Relaxed structures: Cu5Ge

One point defect at a time was put into Cu5Ge: Cu vacancy (next to 9 Cu and 3 Ge); Ge vacancy; N interstitial. The perfect cell has 24 atoms. Its lattice was held, and the atoms relaxed.

A neutral Cu vacancy (next to 9 Cu and 3 Ge) in Cu5Ge (R32), 24-atom cell, relaxed in r2SCAN (VASP):
{"group": "R3", "cell": {"a": 8.919, "c": 12.584}, "sites": [["Cu", "3a", 0, 0, 0.8339], ["Cu", "9b", 0.0001, 0.335, 0.6667], ["Cu", "9b", 0.0056, 0.503, 0.8351], ["Cu", "9b", 0.1657, 0.1652, 0.0006], ["Cu", "9b", 0.1669, 0.6673, 0.333], ["Cu", "9b", 0.167, 0.6676, 0.9999], ["Cu", "9b", 0.167, 0.8327, 0.4993], ["Ge", "3a", 0, 0, 0.499], ["Ge", "9b", 0.1706, 0.3417, 0.8321]]}

A neutral Cu vacancy (next to 9 Cu and 3 Ge) in Cu5Ge (R32), 24-atom cell, relaxed in PBEsol (VASP):
{"group": "R3", "cell": {"a": 8.89, "c": 12.535}, "sites": [["Cu", "3a", 0, 0, 0.8336], ["Cu", "9b", 0.0015, 0.3337, 0], ["Cu", "9b", 0.0051, 0.5026, 0.8345], ["Cu", "9b", 0.1651, 0.1649, 0.0006], ["Cu", "9b", 0.1667, 0.667, 0.9997], ["Cu", "9b", 0.1669, 0.6677, 0.3332], ["Cu", "9b", 0.1669, 0.8325, 0.4999], ["Ge", "3a", 0, 0, 0.4992], ["Ge", "9b", 0.1709, 0.3423, 0.8322]]}

A neutral Ge vacancy in Cu5Ge (R32), 24-atom cell, relaxed in r2SCAN (VASP):
{"group": "R32", "cell": {"a": 8.919, "c": 12.584}, "sites": [["Cu", "6c", 0, 0, 0.1653], ["Cu", "9d", 0, 0.3361, 0], ["Cu", "9d", 0, 0.8312, 0], ["Cu", "18f", 0.001, 0.8361, 0.3348], ["Cu", "18f", 0.0076, 0.5038, 0.1667], ["Ge", "9e", 0, 0.4991, 0.5]]}

A neutral Ge vacancy in Cu5Ge (R32), 24-atom cell, relaxed in PBEsol (VASP):
{"group": "R32", "cell": {"a": 8.89, "c": 12.535}, "sites": [["Cu", "6c", 0, 0, 0.1657], ["Cu", "9d", 0, 0.3363, 0], ["Cu", "9d", 0, 0.8316, 0], ["Cu", "18f", 0.0014, 0.8362, 0.335], ["Cu", "18f", 0.0074, 0.5036, 0.167], ["Ge", "9e", 0, 0.4996, 0.5]]}

A neutral N interstitial in Cu5Ge (R32), 24-atom cell, relaxed in r2SCAN (VASP):
25
Lattice="0 -5.1495 -4.1947 -4.4596 2.5747 -4.1947 4.4596 2.5747 -4.1947" pbc="T T T"
Cu 0.002 0.02 -10.528
Cu 1.568 -0.072 -8.522
Cu -0.866 1.341 -8.486
Cu 1.489 -2.576 -8.386
Cu -0.741 -1.285 -8.403
N 0.669 1.124 -7.296
Ge -2.177 -3.808 -6.289
Cu 0.022 -2.558 -6.322
Cu -2.231 -1.254 -6.348
Cu 2.235 -1.302 -6.31
Ge -4.435 -0.002 -6.326
Cu -2.256 1.283 -6.28
Cu -0.041 2.682 -6.257
Cu 2.337 1.305 -6.228
Ge -0.087 -0.133 -6.089
Cu -0.707 -3.861 -4.203
Cu 1.498 -2.579 -4.229
Cu 1.463 0.004 -4.168
Cu -2.953 0.051 -4.206
Cu -0.745 1.298 -4.18
Cu 3.716 1.325 -4.206
Cu -2.968 2.577 -4.203
Cu -0.743 -1.331 -4.116
Cu 0.008 0.035 -2.075
Ge 2.225 1.278 -2.109

A neutral N interstitial in Cu5Ge (R32), 24-atom cell, relaxed in PBEsol (VASP):
25
Lattice="0 -5.1327 -4.1785 -4.4451 2.5664 -4.1785 4.4451 2.5664 -4.1785" pbc="T T T"
Cu 0.002 0.017 -10.479
Cu 1.564 -0.072 -8.479
Cu -0.735 -1.279 -8.366
Cu -0.861 1.334 -8.447
N 0.672 1.136 -7.269
Ge -2.173 -3.799 -6.267
Cu 0.021 -2.557 -6.29
Cu -2.227 -1.256 -6.324
Cu 2.229 -1.292 -6.292
Ge -4.418 -0.001 -6.3
Cu -2.244 1.279 -6.255
Cu 2.323 1.3 -6.201
Cu -0.045 2.67 -6.237
Ge -0.088 -0.138 -6.072
Cu -0.702 -3.853 -4.187
Cu 1.493 -2.566 -4.212
Cu -2.941 0.046 -4.192
Cu 1.46 0.004 -4.153
Cu -0.742 1.299 -4.165
Cu 3.706 1.324 -4.191
Cu -2.961 2.57 -4.19
Cu 1.481 2.566 -4.177
Cu -0.746 -1.326 -4.102
Cu 0.009 0.031 -2.077
Ge 2.217 1.28 -2.1
